Crystal record: Au2CdSiS4 (I-42m)

Au2CdSiS4 was built from Ag2CdSiS4 (I-42m; itself a constructed crystal) by replacing Ag by Au.

We optimised the atoms and lattice with plane-wave PBEsol in VASP, keeping the symmetry. We then ran the hybrid HSE06 (Quantum ESPRESSO) on the result. For comparison we relaxed it with the machine-learned potential PET-MAD-S 1.6.

Computing times, on virtual CPUs of a shared Intel Xeon server
Method | k-points | One run
PBEsol (VASP) | 6×6×6 | not given
r2SCAN (GPAW) | 6×6×6 | 4.1 min on 6 CPUs
MN15-L (VASP) | 6×6×6 | not given
LC-ωPBE (VASP) | 3×3×3 | not given
HSE06 (Quantum ESPRESSO) | 3×3×3 | not given
PET-MAD-S 1.6 | n/a | under 1 s on 1 CPU
One run is the wall time to compute the 8-atom cell from scratch, at fixed geometry with those k-points, plus any analysis of its bands, orbitals and charges, which differs between methods.

A machine-learned potential finds that this structure, once disturbed, distorts and gains at least 46 meV per atom. The formation energy's elemental references include the S8 molecule.

The crystal is tetragonal (I-42m). Its primitive cell in JSON:
{"lattice_angstrom": [[-2.789, 2.789, 5.4807], [2.789, -2.789, 5.4807], [2.789, 2.789, -5.4807]], "species": ["Si", "S", "S", "S", "S", "Au", "Au", "Cd"], "fractional": [[0.5, 0.5, 0.0], [0.1636, 0.6027, 0.0], [0.3973, 0.3973, 0.561], [0.6027, 0.1636, 0.0], [0.8364, 0.8364, 0.439], [0.25, 0.75, 0.5], [0.75, 0.25, 0.5], [0.0, 0.0, 0.0]]}

Method | Band gap (eV) | Formation energy (eV/atom) | Volume per atom (Å³) | Highest TO phonon at Γ (cm⁻¹)
PBEsol | 0.08 | −0.305 | 21.32 | 472
HSE06 | 1.03 | n/a | n/a | n/a
PET-MAD-S 1.6 | n/a | −0.388 | 21.86 | 470

The PBEsol gap is so narrow that the bands may be crossed or inverted. LC-ωPBE typically makes a semiconductor's gap 4.5 eV too wide. The hybrid LC-ωPBE in the program VASP disagrees on the band gap, giving 5.97 eV.

At 0 K, PBEsol finds it unstable, with imaginary vibration at the zone centre (down to 36i cm⁻¹).